Relaxed structures from a DFT study of a neutral C atom on Si's site in Cl-covered Si(001)-2×1

They can include metastable forms and reference structures, such as a clean host or a free molecule. Learned potentials proposed many of the starting structures, and made any amorphous part.

A slab (CCl16H32Si223), relaxed in r2SCAN+rVV10 with the first 64 atoms held:
272
Lattice="15.3748 0 0 0 15.3748 0 0 0 32.5" pbc="T T F"
H 1.133 1.922 6
H 2.711 1.922 6
H 4.977 1.922 6
H 6.554 1.922 6
H 8.82 1.922 6
H 10.398 1.922 6
H 12.664 1.922 6
H 14.242 1.922 6
H 1.133 5.766 6
H 2.711 5.766 6
H 4.977 5.766 6
H 6.554 5.766 6
H 8.82 5.766 6
H 10.398 5.766 6
H 12.664 5.766 6
H 14.242 5.766 6
H 1.133 9.609 6
H 2.711 9.609 6
H 4.977 9.609 6
H 6.554 9.609 6
H 8.82 9.609 6
H 10.398 9.609 6
H 12.664 9.609 6
H 14.242 9.609 6
H 1.133 13.453 6
H 2.711 13.453 6
H 4.977 13.453 6
H 6.554 13.453 6
H 8.82 13.453 6
H 10.398 13.453 6
H 12.664 13.453 6
H 14.242 13.453 6
Si 0 1.922 6.968
Si 3.844 1.922 6.968
Si 7.687 1.922 6.968
Si 11.531 1.922 6.968
Si 0 5.766 6.968
Si 3.844 5.766 6.968
Si 7.687 5.766 6.968
Si 11.531 5.766 6.968
Si 0 9.609 6.968
Si 3.844 9.609 6.968
Si 7.687 9.609 6.968
Si 11.531 9.609 6.968
Si 0 13.453 6.968
Si 3.844 13.453 6.968
Si 7.687 13.453 6.968
Si 11.531 13.453 6.968
Si 0 0 8.327
Si 3.844 0 8.327
Si 7.687 0 8.327
Si 11.531 0 8.327
Si 0 3.844 8.327
Si 3.844 3.844 8.327
Si 7.687 3.844 8.327
Si 11.531 3.844 8.327
Si 0 7.687 8.327
Si 3.844 7.687 8.327
Si 7.687 7.687 8.327
Si 11.531 7.687 8.327
Si 0 11.531 8.327
Si 3.844 11.531 8.327
Si 7.687 11.531 8.327
Si 11.531 11.531 8.327
Si 5.766 -0.001 9.687
Si 9.609 -0.001 9.682
Si 13.453 -0.001 9.687
Si 1.922 3.843 9.682
Si 5.766 3.844 9.686
Si 9.609 3.843 9.681
Si 13.453 3.843 9.686
Si 1.922 7.688 9.682
Si 5.766 7.688 9.686
Si 9.609 7.688 9.681
Si 13.453 7.688 9.686
Si 1.922 11.535 9.685
Si 5.766 11.532 9.687
Si 9.609 11.532 9.682
Si 13.453 11.532 9.687
Si 1.922 15.371 9.685
Si 1.922 1.919 11.037
Si 5.767 1.921 11.045
Si 9.609 1.921 11.035
Si 13.452 1.921 11.046
Si 1.922 5.766 11.038
Si 5.766 5.766 11.046
Si 9.609 5.766 11.035
Si 13.452 5.766 11.046
Si 1.922 9.612 11.037
Si 5.767 9.61 11.046
Si 9.609 9.61 11.035
Si 13.452 9.61 11.046
Si 5.767 13.453 11.049
Si 9.609 13.453 11.041
Si 13.451 13.453 11.049
Si 1.922 13.453 11.053
Si 0.004 1.919 12.398
Si 3.839 1.92 12.398
Si 7.694 1.921 12.399
Si 11.524 1.922 12.399
Si 0.004 5.765 12.4
Si 3.84 5.766 12.4
Si 7.694 5.765 12.399
Si 11.525 5.766 12.399
Si 0.004 9.611 12.398
Si 3.839 9.612 12.398
Si 7.694 9.609 12.399
Si 11.524 9.61 12.399
Si 3.847 13.453 12.413
Si 7.693 13.453 12.405
Si 11.525 13.453 12.405
Si 15.371 13.453 12.413
Si -0.001 0.006 13.768
Si 3.845 0.006 13.768
Si 7.698 0.002 13.762
Si 11.521 0.003 13.762
Si 0.008 3.84 13.755
Si 3.836 3.841 13.755
Si 7.698 3.843 13.756
Si 11.521 3.844 13.756
Si 0.008 7.69 13.755
Si 3.836 7.691 13.755
Si 7.698 7.687 13.756
Si 11.521 7.688 13.756
Si -0.001 11.525 13.768
Si 3.845 11.526 13.768
Si 7.698 11.528 13.762
Si 11.521 11.529 13.762
Si 1.922 0 15.131
Si 5.778 0.013 15.116
Si 9.609 0.003 15.141
Si 13.441 0.013 15.116
Si 1.922 3.841 15.128
Si 5.767 3.842 15.094
Si 9.609 3.845 15.135
Si 13.452 3.841 15.094
Si 1.922 7.69 15.128
Si 5.767 7.69 15.094
Si 9.609 7.686 15.136
Si 13.452 7.69 15.094
Si 1.922 11.531 15.131
Si 5.778 11.518 15.116
Si 9.609 11.528 15.141
Si 13.441 11.518 15.116
Si 5.76 5.766 16.434
Si 13.459 5.766 16.434
Si 5.771 13.453 16.449
Si 13.447 13.453 16.449
Si 1.922 1.92 16.494
Si 5.786 1.941 16.474
Si 9.609 1.926 16.507
Si 13.432 1.941 16.474
Si 1.922 5.766 16.488
Si 9.609 5.766 16.502
Si 1.922 9.612 16.494
Si 5.786 9.59 16.474
Si 9.609 9.605 16.507
Si 13.432 9.59 16.474
Si 1.922 13.453 16.495
Si 9.609 13.453 16.503
Si 3.871 1.922 17.828
Si 15.348 1.922 17.828
Si 3.869 5.765 17.819
Si 7.647 5.766 17.82
Si 11.571 5.765 17.82
Si 15.35 5.766 17.819
Si 3.871 9.609 17.828
Si 15.348 9.609 17.828
Si 3.872 13.453 17.824
Si 7.662 13.453 17.836
Si 11.556 13.453 17.836
Si 15.346 13.453 17.824
Si 7.689 1.952 17.873
Si 11.53 1.952 17.873
Si 7.689 9.579 17.873
Si 11.53 9.579 17.873
Si 7.646 0.005 19.192
Si 11.572 0.005 19.192
Si 3.878 3.845 19.177
Si 15.341 3.846 19.177
Si 7.685 3.895 19.237
Si 11.533 3.895 19.237
Si 7.685 7.636 19.237
Si 11.533 7.636 19.237
Si 3.878 7.686 19.177
Si 15.341 7.686 19.177
Si 3.886 11.533 19.182
Si 7.646 11.526 19.192
Si 11.572 11.526 19.192
Si 15.333 11.533 19.182
Si 3.886 15.373 19.183
Si 15.333 15.373 19.182
Si 1.922 -0.001 20.45
Si 9.609 0.042 20.455
Si 1.922 3.85 20.457
Si 1.922 7.681 20.457
Si 1.922 11.532 20.45
Si 9.609 11.489 20.455
Si 5.758 3.845 20.606
Si 13.461 3.845 20.606
Si 9.609 4.128 20.602
Si 9.609 7.403 20.602
Si 5.758 7.686 20.606
Si 13.461 7.686 20.606
Si 5.761 11.533 20.629
Si 13.458 11.533 20.63
Si 5.761 15.373 20.63
Si 13.458 15.373 20.63
Si 9.609 2.028 21.75
C 9.61 5.766 21.706
Si 9.609 9.503 21.749
Si 1.922 1.922 21.775
Si 1.922 5.766 21.798
Si 1.922 9.609 21.775
Si 1.922 13.453 21.778
Si 9.609 13.453 21.781
Si 5.755 1.927 22.006
Si 13.464 1.926 22.006
Si 5.844 5.766 21.973
Si 13.375 5.766 21.973
Si 5.755 9.605 22.006
Si 13.464 9.605 22.006
Si 5.765 13.453 22.026
Si 13.453 13.453 22.026
Si 8.054 5.766 22.951
Si 11.165 5.766 22.951
Si 7.778 1.914 23.227
Si 11.441 1.914 23.226
Si 7.778 9.617 23.226
Si 11.44 9.617 23.226
Si 0.097 1.925 23.264
Si 3.747 1.925 23.264
Si 0.038 5.766 23.266
Si 3.806 5.766 23.266
Si 0.097 9.606 23.264
Si 3.747 9.606 23.264
Si 0.097 13.453 23.267
Si 3.747 13.453 23.267
Si 7.782 13.453 23.272
Si 11.436 13.453 23.272
Si 8.417 3.864 24.335
Si 10.802 3.864 24.335
Si 8.417 7.668 24.335
Si 10.802 7.668 24.336
Si 0.713 0.002 24.479
Si 3.131 0.002 24.479
Si 8.402 0.012 24.466
Si 10.817 0.012 24.466
Si 0.709 3.855 24.472
Si 3.135 3.855 24.472
Si 0.709 7.677 24.472
Si 3.135 7.676 24.472
Si 0.713 11.529 24.479
Si 3.131 11.529 24.479
Si 8.402 11.52 24.466
Si 10.817 11.52 24.466
Cl 7.603 4.031 26.215
Cl 11.618 4.031 26.214
Cl 7.6 7.5 26.214
Cl 11.618 7.501 26.214
Cl 0.007 0.001 26.413
Cl 3.837 0.001 26.413
Cl 7.696 0.05 26.4
Cl 11.522 0.052 26.401
Cl 0.036 3.835 26.418
Cl 3.808 3.835 26.418
Cl 0.036 7.697 26.418
Cl 3.807 7.697 26.418
Cl 0.008 11.531 26.413
Cl 3.836 11.531 26.413
Cl 7.696 11.48 26.4
Cl 11.523 11.48 26.4

A slab (CCl16H32Si223), relaxed in r2SCAN+rVV10 with the first 64 atoms held:
272
Lattice="15.3748 0 0 0 15.3748 0 0 0 32.5" pbc="T T F"
H 1.133 1.922 6
H 2.711 1.922 6
H 4.977 1.922 6
H 6.554 1.922 6
H 8.82 1.922 6
H 10.398 1.922 6
H 12.664 1.922 6
H 14.242 1.922 6
H 1.133 5.766 6
H 2.711 5.766 6
H 4.977 5.766 6
H 6.554 5.766 6
H 8.82 5.766 6
H 10.398 5.766 6
H 12.664 5.766 6
H 14.242 5.766 6
H 1.133 9.609 6
H 2.711 9.609 6
H 4.977 9.609 6
H 6.554 9.609 6
H 8.82 9.609 6
H 10.398 9.609 6
H 12.664 9.609 6
H 14.242 9.609 6
H 1.133 13.453 6
H 2.711 13.453 6
H 4.977 13.453 6
H 6.554 13.453 6
H 8.82 13.453 6
H 10.398 13.453 6
H 12.664 13.453 6
H 14.242 13.453 6
Si 0 1.922 6.968
Si 3.844 1.922 6.968
Si 7.687 1.922 6.968
Si 11.531 1.922 6.968
Si 0 5.766 6.968
Si 3.844 5.766 6.968
Si 7.687 5.766 6.968
Si 11.531 5.766 6.968
Si 0 9.609 6.968
Si 3.844 9.609 6.968
Si 7.687 9.609 6.968
Si 11.531 9.609 6.968
Si 0 13.453 6.968
Si 3.844 13.453 6.968
Si 7.687 13.453 6.968
Si 11.531 13.453 6.968
Si 0 0 8.327
Si 3.844 0 8.327
Si 7.687 0 8.327
Si 11.531 0 8.327
Si 0 3.844 8.327
Si 3.844 3.844 8.327
Si 7.687 3.844 8.327
Si 11.531 3.844 8.327
Si 0 7.687 8.327
Si 3.844 7.687 8.327
Si 7.687 7.687 8.327
Si 11.531 7.687 8.327
Si 0 11.531 8.327
Si 3.844 11.531 8.327
Si 7.687 11.531 8.327
Si 11.531 11.531 8.327
Si 1.921 0 9.681
Si 5.766 0 9.688
Si 9.61 0 9.681
Si 13.453 0 9.697
Si 1.922 3.845 9.68
Si 5.766 3.844 9.686
Si 9.609 3.845 9.68
Si 13.453 3.845 9.688
Si 1.922 7.687 9.68
Si 5.766 7.687 9.686
Si 9.609 7.687 9.68
Si 13.453 7.687 9.689
Si 1.922 11.53 9.68
Si 5.766 11.531 9.686
Si 9.609 11.53 9.68
Si 13.453 11.53 9.688
Si 1.92 1.924 11.035
Si 5.766 1.924 11.047
Si 9.611 1.924 11.035
Si 1.922 5.766 11.035
Si 5.766 5.766 11.046
Si 9.609 5.766 11.035
Si 1.922 9.609 11.035
Si 5.766 9.609 11.046
Si 9.609 9.609 11.035
Si 1.92 13.451 11.035
Si 5.766 13.451 11.047
Si 9.611 13.451 11.035
Si 13.453 1.929 11.057
Si 13.453 5.766 11.051
Si 13.453 9.609 11.051
Si 13.453 13.445 11.057
Si 0.012 1.931 12.408
Si 3.835 1.925 12.397
Si 7.696 1.924 12.398
Si 11.519 1.932 12.408
Si 0.009 5.767 12.402
Si 3.837 5.767 12.398
Si 7.694 5.767 12.398
Si 11.522 5.768 12.402
Si 0.009 9.607 12.402
Si 3.837 9.608 12.398
Si 7.695 9.608 12.398
Si 11.522 9.608 12.402
Si 0.012 13.443 12.408
Si 7.696 13.45 12.398
Si 11.519 13.444 12.408
Si 3.835 13.45 12.397
Si 3.831 0 13.75
Si 7.7 0 13.75
Si 0.01 0 13.753
Si 11.521 0 13.753
Si 3.832 3.847 13.757
Si 7.699 3.846 13.757
Si 0.022 3.856 13.774
Si 11.509 3.857 13.774
Si 0.014 7.687 13.761
Si 3.835 7.688 13.757
Si 7.696 7.687 13.757
Si 11.517 7.688 13.761
Si 0.022 11.518 13.774
Si 3.832 11.528 13.757
Si 7.699 11.528 13.757
Si 11.509 11.519 13.774
Si 1.92 0 15.129
Si 5.766 0 15.08
Si 9.611 0 15.129
Si 13.453 0 15.089
Si 5.766 3.845 15.086
Si 13.453 3.848 15.094
Si 1.928 7.687 15.143
Si 5.766 7.687 15.094
Si 9.604 7.687 15.143
Si 13.453 7.687 15.091
Si 5.766 11.53 15.086
Si 13.453 11.526 15.094
Si 1.94 3.865 15.163
Si 9.592 3.865 15.163
Si 1.94 11.509 15.163
Si 9.592 11.509 15.163
Si 5.766 1.921 16.427
Si 13.453 1.922 16.437
Si 5.766 5.763 16.439
Si 13.453 5.77 16.442
Si 5.766 9.612 16.439
Si 13.453 9.605 16.442
Si 5.766 13.454 16.427
Si 13.453 13.453 16.437
Si 1.919 1.921 16.497
Si 9.612 1.922 16.497
Si 1.954 5.797 16.545
Si 9.577 5.797 16.545
Si 1.954 9.578 16.545
Si 9.577 9.578 16.545
Si 1.919 13.453 16.497
Si 9.612 13.453 16.497
Si 3.875 1.92 17.812
Si 7.656 1.921 17.812
Si 11.566 1.92 17.826
Si 15.341 1.921 17.826
Si 11.559 5.768 17.828
Si 15.347 5.769 17.828
Si 11.559 9.606 17.828
Si 15.347 9.607 17.828
Si 3.875 13.454 17.812
Si 7.656 13.454 17.812
Si 11.566 13.454 17.826
Si 15.341 13.455 17.826
Si 3.928 5.812 17.887
Si 7.603 5.812 17.887
Si 3.928 9.562 17.887
Si 7.603 9.563 17.887
Si 3.888 0 19.165
Si 7.643 0 19.165
Si 11.585 0 19.187
Si 15.321 0 19.187
Si 3.893 3.843 19.163
Si 7.639 3.843 19.163
Si 11.577 3.843 19.181
Si 15.329 3.843 19.181
Si 11.538 7.687 19.18
Si 15.368 7.687 19.18
Si 3.893 11.532 19.163
Si 7.638 11.532 19.163
Si 11.577 11.532 19.181
Si 15.329 11.532 19.181
Si 4.15 7.687 19.357
Si 7.382 7.687 19.357
Si 1.924 0 20.431
Si 9.608 0 20.431
Si 1.928 3.847 20.432
Si 9.603 3.846 20.433
Si 2.01 7.687 20.42
Si 9.521 7.687 20.42
Si 1.928 11.528 20.432
Si 9.603 11.528 20.432
Si 5.766 0 20.601
Si 13.453 3.842 20.632
Si 5.766 3.928 20.595
C 5.766 7.687 20.572
Si 13.453 7.687 20.625
Si 5.766 11.447 20.595
Si 13.453 11.533 20.632
Si 13.453 0 20.653
Si 1.915 5.778 21.745
Si 9.616 5.778 21.745
Si 1.915 9.597 21.745
Si 9.616 9.597 21.745
Si 1.928 1.921 21.755
Si 9.603 1.921 21.755
Si 5.766 6.049 21.759
Si 5.766 9.326 21.759
Si 1.928 13.454 21.755
Si 9.603 13.454 21.755
Si 13.453 1.932 22.042
Si 5.766 1.959 21.981
Si 13.453 5.767 22.018
Si 13.453 9.608 22.018
Si 5.766 13.416 21.981
Si 13.453 13.443 22.042
Si 3.802 5.833 23.139
Si 7.73 5.833 23.139
Si 3.802 9.542 23.139
Si 7.73 9.542 23.139
Si 3.766 1.92 23.228
Si 7.766 1.92 23.228
Si 0.102 5.774 23.245
Si 11.429 5.774 23.245
Si 0.102 9.601 23.245
Si 11.429 9.601 23.245
Si 3.766 13.455 23.228
Si 7.766 13.455 23.228
Si 0.119 1.931 23.264
Si 11.412 1.931 23.264
Si 0.119 13.444 23.264
Si 11.412 13.444 23.264
Si 0.784 3.869 24.441
Si 3.215 3.892 24.378
Si 8.316 3.892 24.378
Si 10.747 3.869 24.441
Si 3.138 7.687 24.42
Si 8.394 7.688 24.421
Si 0.784 11.506 24.441
Si 3.215 11.483 24.378
Si 8.316 11.483 24.378
Si 10.747 11.506 24.441
Si 0.737 0 24.469
Si 3.155 0 24.458
Si 8.377 0 24.458
Si 10.794 0 24.469
Si 0.727 7.688 24.459
Si 10.804 7.688 24.459
Cl 3.919 3.914 26.312
Cl 7.613 3.914 26.313
Cl 3.874 7.688 26.342
Cl 7.658 7.687 26.343
Cl 3.919 11.461 26.312
Cl 7.614 11.46 26.313
Cl 0.036 0 26.405
Cl 3.867 0 26.389
Cl 7.666 0 26.389
Cl 11.495 0 26.405
Cl 0.14 3.865 26.397
Cl 11.392 3.866 26.397
Cl 0.03 7.687 26.395
Cl 11.501 7.688 26.395
Cl 0.14 11.509 26.398
Cl 11.391 11.51 26.397

A slab (CCl16H32Si223), relaxed in r2SCAN+rVV10 with the first 64 atoms held:
272
Lattice="15.3748 0 0 0 15.3748 0 0 0 32.5" pbc="T T F"
H 1.133 1.922 6
H 2.711 1.922 6
H 4.977 1.922 6
H 6.554 1.922 6
H 8.82 1.922 6
H 10.398 1.922 6
H 12.664 1.922 6
H 14.242 1.922 6
H 1.133 5.766 6
H 2.711 5.766 6
H 4.977 5.766 6
H 6.554 5.766 6
H 8.82 5.766 6
H 10.398 5.766 6
H 12.664 5.766 6
H 14.242 5.766 6
H 1.133 9.609 6
H 2.711 9.609 6
H 4.977 9.609 6
H 6.554 9.609 6
H 8.82 9.609 6
H 10.398 9.609 6
H 12.664 9.609 6
H 14.242 9.609 6
H 1.133 13.453 6
H 2.711 13.453 6
H 4.977 13.453 6
H 6.554 13.453 6
H 8.82 13.453 6
H 10.398 13.453 6
H 12.664 13.453 6
H 14.242 13.453 6
Si 0 1.922 6.968
Si 3.844 1.922 6.968
Si 7.687 1.922 6.968
Si 11.531 1.922 6.968
Si 0 5.766 6.968
Si 3.844 5.766 6.968
Si 7.687 5.766 6.968
Si 11.531 5.766 6.968
Si 0 9.609 6.968
Si 3.844 9.609 6.968
Si 7.687 9.609 6.968
Si 11.531 9.609 6.968
Si 0 13.453 6.968
Si 3.844 13.453 6.968
Si 7.687 13.453 6.968
Si 11.531 13.453 6.968
Si 0 0 8.327
Si 3.844 0 8.327
Si 7.687 0 8.327
Si 11.531 0 8.327
Si 0 3.844 8.327
Si 3.844 3.844 8.327
Si 7.687 3.844 8.327
Si 11.531 3.844 8.327
Si 0 7.687 8.327
Si 3.844 7.687 8.327
Si 7.687 7.687 8.327
Si 11.531 7.687 8.327
Si 0 11.531 8.327
Si 3.844 11.531 8.327
Si 7.687 11.531 8.327
Si 11.531 11.531 8.327
Si 1.922 0 9.692
Si 5.765 0 9.686
Si 9.609 0 9.682
Si 13.454 0 9.686
Si 1.922 3.845 9.683
Si 5.766 3.844 9.686
Si 9.609 3.844 9.68
Si 13.453 3.844 9.686
Si 1.922 7.687 9.683
Si 5.766 7.687 9.685
Si 9.609 7.687 9.68
Si 13.453 7.687 9.685
Si 1.922 11.53 9.683
Si 5.765 11.531 9.686
Si 9.609 11.531 9.68
Si 13.453 11.531 9.686
Si 1.922 1.929 11.048
Si 5.764 1.923 11.045
Si 9.609 1.924 11.036
Si 13.454 1.923 11.045
Si 1.922 5.766 11.04
Si 5.766 5.766 11.045
Si 9.609 5.766 11.034
Si 13.453 5.766 11.045
Si 1.922 9.609 11.04
Si 5.766 9.609 11.045
Si 9.609 9.609 11.034
Si 13.453 9.609 11.045
Si 1.922 13.445 11.048
Si 5.764 13.452 11.045
Si 9.609 13.451 11.037
Si 13.454 13.452 11.046
Si 0 1.931 12.409
Si 3.844 1.931 12.409
Si 7.691 1.923 12.397
Si 11.527 1.924 12.397
Si 0.003 5.767 12.401
Si 3.841 5.767 12.401
Si 7.694 5.766 12.397
Si 11.525 5.767 12.397
Si 0.003 9.608 12.401
Si 3.841 9.608 12.401
Si 7.694 9.608 12.397
Si 11.525 9.609 12.397
Si 0 13.443 12.409
Si 3.844 13.444 12.409
Si 7.691 13.451 12.397
Si 11.527 13.451 12.397
Si 0.009 0 13.755
Si 3.835 0.001 13.755
Si 7.696 0 13.751
Si 11.523 0 13.751
Si 7.696 3.846 13.756
Si 11.523 3.847 13.756
Si 3.848 3.857 13.774
Si 15.371 3.856 13.774
Si 0.005 7.687 13.76
Si 3.839 7.688 13.76
Si 7.699 7.687 13.756
Si 11.519 7.688 13.756
Si 3.848 11.519 13.774
Si 7.696 11.528 13.756
Si 11.523 11.529 13.756
Si 15.37 11.518 13.774
Si 1.922 0 15.13
Si 5.766 0 15.09
Si 9.609 0 15.126
Si 13.452 0 15.09
Si 1.922 3.849 15.133
Si 9.609 3.841 15.126
Si 5.785 3.867 15.122
Si 13.434 3.867 15.122
Si 1.922 7.687 15.13
Si 5.772 7.687 15.099
Si 9.61 7.687 15.136
Si 13.447 7.687 15.099
Si 1.922 11.526 15.133
Si 5.785 11.508 15.122
Si 9.609 11.534 15.126
Si 13.433 11.508 15.122
Si 5.767 1.924 16.439
Si 13.452 1.924 16.439
Si 5.767 13.451 16.439
Si 13.452 13.451 16.439
Si 1.922 1.924 16.493
Si 9.61 1.92 16.491
Si 1.922 5.77 16.497
Si 5.799 5.799 16.487
Si 9.61 5.757 16.493
Si 13.42 5.799 16.487
Si 1.922 9.605 16.497
Si 5.799 9.576 16.487
Si 9.609 9.617 16.493
Si 13.42 9.576 16.487
Si 1.922 13.451 16.493
Si 9.61 13.455 16.491
Si 3.873 1.925 17.821
Si 7.659 1.921 17.82
Si 11.56 1.921 17.82
Si 15.346 1.925 17.821
Si 3.876 5.771 17.826
Si 15.343 5.771 17.826
Si 3.876 9.604 17.826
Si 15.343 9.604 17.826
Si 3.873 13.45 17.821
Si 7.659 13.454 17.82
Si 11.56 13.454 17.82
Si 15.346 13.45 17.821
Si 7.711 5.809 17.884
Si 11.508 5.808 17.884
Si 7.711 9.566 17.884
Si 11.508 9.566 17.884
Si 3.884 0 19.173
Si 7.641 0 19.175
Si 11.578 0 19.176
Si 15.335 0 19.173
Si 3.888 3.846 19.179
Si 7.647 3.845 19.17
Si 11.572 3.845 19.171
Si 15.332 3.847 19.179
Si 3.923 7.687 19.18
Si 15.296 7.688 19.18
Si 3.888 11.528 19.179
Si 7.647 11.529 19.17
Si 11.572 11.529 19.171
Si 15.331 11.528 19.179
Si 7.931 7.687 19.345
Si 11.288 7.687 19.346
Si 1.922 0 20.443
Si 9.609 0 20.431
Si 1.922 3.847 20.446
Si 9.61 3.942 20.425
Si 1.922 7.687 20.449
C 9.61 7.687 20.416
Si 9.61 11.433 20.425
Si 1.922 11.528 20.446
Si 5.759 0 20.616
Si 13.46 0 20.616
Si 5.767 3.851 20.618
Si 13.452 3.851 20.618
Si 5.853 7.687 20.604
Si 13.366 7.687 20.604
Si 5.768 11.524 20.618
Si 13.452 11.524 20.618
Si 9.61 6.057 21.542
Si 9.61 9.317 21.542
Si 9.61 1.968 21.745
Si 9.61 13.406 21.744
Si 1.922 1.922 21.769
Si 1.922 5.767 21.777
Si 1.922 9.608 21.777
Si 1.922 13.453 21.769
Si 5.759 1.923 22.002
Si 13.461 1.923 22.002
Si 5.76 5.782 21.998
Si 13.459 5.782 21.998
Si 5.76 9.593 21.998
Si 13.459 9.593 21.998
Si 5.759 13.452 22.002
Si 13.461 13.451 22.002
Si 7.832 5.836 23.118
Si 11.388 5.836 23.118
Si 7.832 9.539 23.118
Si 11.388 9.539 23.118
Si 7.78 1.921 23.227
Si 11.439 1.921 23.226
Si 7.78 13.454 23.226
Si 11.439 13.454 23.226
Si 0.096 1.923 23.256
Si 3.748 1.923 23.257
Si 0.091 5.77 23.261
Si 3.754 5.77 23.261
Si 0.091 9.605 23.261
Si 3.753 9.605 23.261
Si 0.096 13.452 23.257
Si 3.748 13.452 23.257
Si 8.412 3.889 24.335
Si 10.807 3.889 24.335
Si 8.412 11.486 24.335
Si 10.807 11.486 24.335
Si 8.403 0 24.447
Si 10.816 0 24.447
Si 8.403 7.688 24.443
Si 10.816 7.688 24.443
Si 0.713 0 24.47
Si 3.131 0 24.47
Si 0.712 3.846 24.47
Si 3.132 3.846 24.47
Si 0.713 7.687 24.478
Si 3.131 7.687 24.477
Si 0.712 11.529 24.47
Si 3.132 11.529 24.47
Cl 7.676 4.015 26.255
Cl 11.545 4.016 26.255
Cl 7.674 11.359 26.254
Cl 11.544 11.359 26.255
Cl 0.011 0 26.405
Cl 3.834 0 26.405
Cl 7.694 0 26.381
Cl 11.526 0.001 26.38
Cl 0.016 3.84 26.407
Cl 3.827 3.84 26.408
Cl 0.017 7.688 26.415
Cl 3.827 7.688 26.414
Cl 7.65 7.688 26.354
Cl 11.57 7.688 26.354
Cl 0.018 11.535 26.408
Cl 3.827 11.536 26.408
